Relaxed crystal structures

Mg2HgZnS4 (I-4), relaxed in r2SCAN:
{"group": "I-4", "cell": {"a": 5.639, "c": 11.344}, "sites": [["Hg", "2a", 0, 0, 0], ["Mg", "2b", 0, 0, 0.5], ["Zn", "2c", 0, 0.5, 0.25], ["Mg", "2d", 0, 0.5, 0.75], ["S", "8g", 0.2521, 0.2674, 0.1325]]}
